Relaxed structures: Hg0.5Zn0.5Se/In0.4375Ga0.5625As on InP(110)

Each layer is strained to the substrate's lattice, and an alloy is one quasirandom cell.

A superlattice of the two layers (As32Ga18Hg16In14Se32Zn16), relaxed in r2SCAN:
128
Lattice="8.3226 0 0 0 11.77 0 0 0 33.1477" pbc="T T T"
Hg 8.237 0.118 0.82
Hg 4.185 6.012 0.831
Hg 8.276 5.956 0.817
Zn 4.187 11.741 0.944
Se 6.225 4.217 0.97
Se 2.08 4.289 0.99
Se 6.125 10.155 1.046
Se 2.165 10.336 1.065
Se 8.203 7.382 3.087
Se 4.19 1.069 3.161
Hg 2.145 2.738 3.163
Hg 6.215 2.783 3.226
Se 4.311 7.238 3.231
Hg 2.139 8.76 3.243
Zn 6.213 8.785 3.154
Se 0.001 1.197 3.279
Se 2.204 4.457 5.185
Hg 8.262 5.835 5.239
Se 6.24 10.174 5.212
Zn 4.192 5.871 5.262
Zn 4.206 11.582 5.267
Zn 8.272 11.587 5.272
Se 6.091 4.319 5.385
Se 2.08 10.332 5.384
Se 8.2 1.353 7.179
Hg 2.148 2.748 7.232
Se 4.16 7.401 7.183
Se 4.309 1.209 7.299
Zn 6.207 2.766 7.284
Se 0.002 7.538 7.29
Zn 2.117 8.796 7.28
Zn 6.209 8.788 7.263
Se 6.217 4.157 9.29
Hg 8.253 5.848 9.324
Se 2.199 10.196 9.272
Zn 4.199 11.581 9.332
Se 2.072 4.299 9.38
Hg 4.184 5.897 9.378
Se 6.1 10.045 9.385
Hg 8.256 11.602 9.362
Se 4.186 1.048 11.45
Hg 2.158 2.737 11.511
Se 8.207 7.419 11.463
Hg 2.143 8.81 11.536
Zn 6.214 8.803 11.521
Se 0.008 1.191 11.646
Hg 6.208 2.787 11.559
Se 4.313 7.275 11.662
Se 2.221 4.462 13.516
Hg 8.29 5.818 13.565
Se 6.245 10.175 13.574
Zn 4.2 11.573 13.562
Se 6.11 4.337 13.711
Zn 4.196 5.867 13.665
Se 2.091 10.297 13.74
Zn 8.291 11.594 13.66
Se 4.283 1.374 15.469
Se 8.218 1.461 15.519
Zn 6.217 8.796 15.625
Zn 6.204 2.907 15.708
Se 4.185 7.307 15.7
Se 0.012 7.49 15.667
Zn 2.144 8.801 15.692
Hg 2.136 2.981 15.759
As 6.238 10.197 17.593
As 2.091 10.285 17.592
In 4.202 0.005 17.74
In 8.287 -0.001 17.728
As 6.148 4.338 17.699
As 2.17 4.553 17.752
Ga 4.219 5.871 17.784
In 8.257 5.897 17.776
As 8.217 1.583 19.829
Ga 6.229 3.056 19.814
As 4.175 7.278 19.816
In 2.107 8.908 19.792
As 4.268 1.568 19.853
In 2.092 3.041 19.879
As 0.001 7.364 19.926
In 6.228 8.908 19.852
As 6.244 4.493 21.84
As 2.089 10.603 21.81
Ga 4.191 0.157 21.863
Ga 8.289 0.168 21.854
Ga 4.198 5.914 21.865
Ga 8.287 5.924 21.887
As 2.079 4.61 21.978
As 6.229 10.498 21.957
As 0.002 1.701 23.792
As 4.16 1.67 23.798
Ga 6.225 3.049 23.844
As 8.219 7.461 23.788
In 2.103 8.898 23.809
Ga 6.224 8.896 23.843
Ga 2.099 3.064 23.871
As 4.268 7.372 23.856
In 4.196 0.128 25.933
In 8.28 0.125 25.892
As 6.153 4.384 25.937
As 2.176 4.489 25.864
Ga 4.2 5.907 25.875
In 8.291 5.921 25.905
As 6.238 10.266 25.869
As 2.078 10.385 25.944
As 8.209 1.617 28.049
Ga 6.215 3.059 28.044
As 4.158 7.245 27.961
As 4.262 1.582 28.126
In 2.092 3.068 28.077
As 0.002 7.321 28.112
In 2.1 8.881 28.064
In 6.22 8.87 28.091
Ga 8.279 0.179 30.036
Ga 4.182 5.917 30.026
As 2.079 10.642 30.025
Ga 4.186 0.186 30.138
As 6.222 4.493 30.075
Ga 8.279 5.92 30.105
As 2.08 4.596 30.224
As 6.227 10.521 30.168
As 4.248 7.489 31.904
As 8.317 1.679 31.966
Ga 6.191 2.951 32.022
As 8.214 7.514 31.959
In 2.078 8.949 32.007
Ga 6.219 8.929 32.047
Ga 2.127 2.972 32.08
As 4.162 1.535 32.18
